Relaxed point defects in Cu7Si (Fm-3m)

Each is one defect in a periodic cell, named by the atoms that it adds and removes. Nearby atoms may have rearranged, and its site needn't be the most stable one. Unless it was free, the lattice is the bulk crystal's, which may come from another functional.

One interstitial S atom (Cu56SSi8), relaxed in r2SCAN with the lattice free:
65
Lattice="-7.337 0 7.0691 0 7.337 7.0691 0 7.3369 -7.0691" pbc="T T T"
Cu -0.007 7.327 -6.976
Cu -0.007 9.165 -5.292
Cu -0.007 3.691 -3.51
Cu -1.792 5.542 -3.504
Cu -3.643 7.327 -3.51
Si -0.007 7.327 -3.495
Cu -1.792 9.113 -3.504
Cu -0.007 10.963 -3.51
Cu -0.007 5.503 -1.706
Cu -1.831 7.327 -1.706
Cu -0.007 9.151 -1.706
Cu -0.007 2.076 -1.624
Cu -5.258 7.327 -1.624
Cu -0.007 12.578 -1.624
Cu -1.868 1.851 0.046
Cu -3.675 3.659 0.019
Si -0.007 3.664 0.034
Cu -5.483 5.466 0.046
Cu -1.867 5.467 0.007
Si -3.67 7.327 0.034
Cu -5.483 9.188 0.046
Cu -1.867 9.188 0.007
Cu -3.675 10.996 0.019
Si -0.007 10.991 0.034
Cu -1.868 12.803 0.046
Cu -0.007 7.327 0.079
Cu -0.007 5.292 1.7
Cu -2.042 7.327 1.7
Cu -0.007 9.362 1.7
Cu -3.642 1.859 1.82
Cu -1.876 3.626 1.82
Cu -5.475 3.692 1.82
Cu -3.708 5.458 1.82
Cu -5.506 7.327 1.777
Cu -3.708 9.196 1.82
Cu -5.475 10.963 1.82
Cu -1.876 11.029 1.82
Cu -3.642 12.795 1.82
Cu -0.007 12.826 1.777
Cu -1.845 14.664 1.777
Si -0.007 7.327 2.637
Cu -1.838 5.496 3.515
Cu -1.838 9.158 3.515
Si -3.675 3.659 3.561
Cu -5.558 5.542 3.565
Cu -3.708 7.327 3.559
Cu -5.558 9.113 3.565
Si -3.675 10.996 3.561
S -0.007 7.327 4.769
Cu -3.655 1.866 5.285
Cu -1.882 3.638 5.285
Cu -5.468 3.679 5.285
Cu -3.696 5.452 5.285
Cu -3.696 9.203 5.285
Cu -5.468 10.975 5.285
Cu -1.882 11.016 5.285
Cu -3.655 12.789 5.285
Cu -5.52 7.327 5.363
Cu -2.092 7.327 5.445
Cu -5.483 5.467 7.076
Si -3.68 7.327 7.103
Cu -5.483 9.188 7.076
Cu -5.309 7.327 8.769
Cu -5.512 5.496 10.584
Cu -5.512 9.158 10.584
